Relaxed point defects in La3CoGe3 (Imm2)

Each is one defect in a periodic cell, named by the atoms that it adds and removes. Nearby atoms may have rearranged, and its site needn't be the most stable one. Unless it was free, the lattice is the bulk crystal's, which may come from another functional.

One La vacancy (Co7Ge21La20, net moment 4.2 μB), relaxed in r2SCAN:
48
Lattice="4.2742 8.8469 0 6.4112 2.2117 9.1877 10.6854 2.2117 -9.1877" pbc="T T T"
La 10.682 2.213 -9.143
Co 10.674 4.407 -7.202
Co 14.968 8.93 -7.177
La 12.815 6.638 -5.868
La 8.595 2.199 -5.821
Ge 10.706 8.842 -4.869
Ge 10.69 4.484 -4.829
Ge 14.969 8.758 -4.826
Ge 8.54 4.415 -3.287
Ge 12.836 4.408 -3.307
Ge 17.113 8.848 -3.292
Ge 12.829 8.854 -3.282
Ge 8.563 8.852 -3.239
La 6.434 2.216 -2.473
La 14.954 6.611 -2.48
La 10.705 6.656 -2.484
La 6.419 6.641 -2.45
La 8.58 4.37 0.044
La 12.795 4.375 0.04
La 8.545 8.85 0.048
La 12.86 8.909 0.044
La 4.269 4.423 0.057
La 17.07 8.918 0.055
Ge 2.116 2.229 0.9
Ge 6.405 2.204 0.874
Ge 6.416 6.624 0.902
Ge 10.695 6.62 0.862
Ge 14.953 6.655 0.874
Ge 19.241 11.077 0.904
Ge 14.958 11.068 1.086
Co 4.263 2.212 1.951
Co 8.554 6.606 1.958
Co 12.826 6.659 1.956
Co 12.792 11.06 1.996
Co 17.116 11.083 1.988
La 6.436 4.389 3.313
La 10.683 8.844 3.305
La 10.702 4.462 3.36
La 6.362 8.834 3.368
La 14.96 8.817 3.36
Ge 4.262 2.205 4.301
Ge 8.538 6.617 4.32
Ge 12.833 6.645 4.325
Ge 12.82 11.048 4.331
Ge 6.385 2.197 5.954
Ge 10.687 6.637 5.975
La 8.533 4.417 6.733
La 8.538 8.835 6.715

One Co vacancy (Co6Ge21La21, net moment 1.3 μB), relaxed in r2SCAN:
48
Lattice="4.2742 8.8469 0 6.4112 2.2117 9.1877 10.6854 2.2117 -9.1877" pbc="T T T"
La 14.971 11.053 -9.116
Co 14.964 8.85 -7.204
Ge 10.688 4.431 -6.814
La 8.509 2.191 -5.834
La 12.868 6.654 -5.829
Ge 10.674 8.78 -4.852
Ge 14.974 8.911 -4.852
Ge 8.475 4.413 -3.249
Ge 12.905 4.432 -3.246
Ge 8.541 8.818 -3.208
Ge 12.823 8.852 -3.206
Ge 17.114 8.886 -3.21
La 10.696 6.532 -2.517
La 14.953 11.168 -2.535
La 6.395 2.205 -2.42
La 6.417 6.605 -2.424
La 14.984 6.646 -2.442
La 4.266 4.446 0.081
La 8.543 4.423 0.083
La 12.838 4.408 0.071
La 8.554 8.819 0.069
La 12.829 8.866 0.057
La 17.097 8.877 0.062
Ge 2.119 2.217 0.844
Ge 14.984 6.64 0.846
Ge 6.381 2.218 0.949
Ge 6.417 6.642 0.926
Ge 10.719 6.637 0.927
Ge 14.956 11.054 0.895
Ge 19.236 11.067 0.926
Co 4.203 2.222 1.994
Co 12.889 6.644 1.988
Co 8.569 6.663 1.996
Co 12.812 11.05 1.996
Co 17.09 11.074 1.98
La 6.469 8.849 3.348
La 14.91 8.85 3.343
La 10.682 4.376 3.354
La 6.423 4.457 3.368
La 10.693 8.835 3.36
Ge 4.29 2.225 4.373
Ge 8.566 6.637 4.355
Ge 12.817 6.606 4.369
Ge 12.815 11.048 4.36
Ge 6.44 2.215 5.972
Ge 10.674 6.633 5.967
La 8.554 4.426 6.749
La 8.565 8.871 6.758

One Ge vacancy (Co7Ge20La21, net moment 1.9 μB), relaxed in r2SCAN:
48
Lattice="4.2742 8.8469 0 6.4112 2.2117 9.1877 10.6854 2.2117 -9.1877" pbc="T T T"
La 14.966 11.025 -9.111
Co 10.678 4.431 -7.286
Co 14.952 8.818 -7.202
La 8.476 2.195 -5.868
La 12.901 6.648 -5.864
Ge 10.67 8.763 -4.88
Ge 14.968 8.925 -4.859
Ge 8.477 4.412 -3.305
Ge 12.898 4.437 -3.293
Ge 8.53 8.819 -3.23
Ge 12.827 8.845 -3.233
Ge 17.113 8.874 -3.222
La 10.688 6.534 -2.563
La 14.958 11.163 -2.558
La 6.4 2.195 -2.457
La 6.404 6.608 -2.438
La 14.98 6.649 -2.435
La 8.536 4.42 0.035
La 12.813 4.411 0.042
La 12.811 8.844 0.037
La 4.276 4.432 0.068
La 8.552 8.835 0.05
La 17.091 8.902 0.062
Ge 2.157 2.217 0.937
Ge 6.41 2.21 0.909
Ge 6.414 6.627 0.919
Ge 10.673 6.635 0.88
Ge 14.929 6.634 0.927
Ge 14.941 11.062 0.88
Ge 19.229 11.067 0.912
Co 4.282 2.222 2.004
Co 12.795 6.631 1.985
Co 8.549 6.653 1.985
Co 12.818 11.041 1.982
Co 17.081 11.09 1.967
La 6.422 4.442 3.346
La 10.677 4.398 3.327
La 10.686 8.835 3.33
La 14.879 8.833 3.311
La 6.494 8.87 3.325
Ge 8.555 6.628 4.347
Ge 12.818 11.057 4.347
Ge 4.316 2.233 4.376
Ge 12.781 6.609 4.359
Ge 6.438 2.216 5.973
Ge 10.66 6.628 5.962
La 8.546 4.422 6.762
La 8.558 8.869 6.751
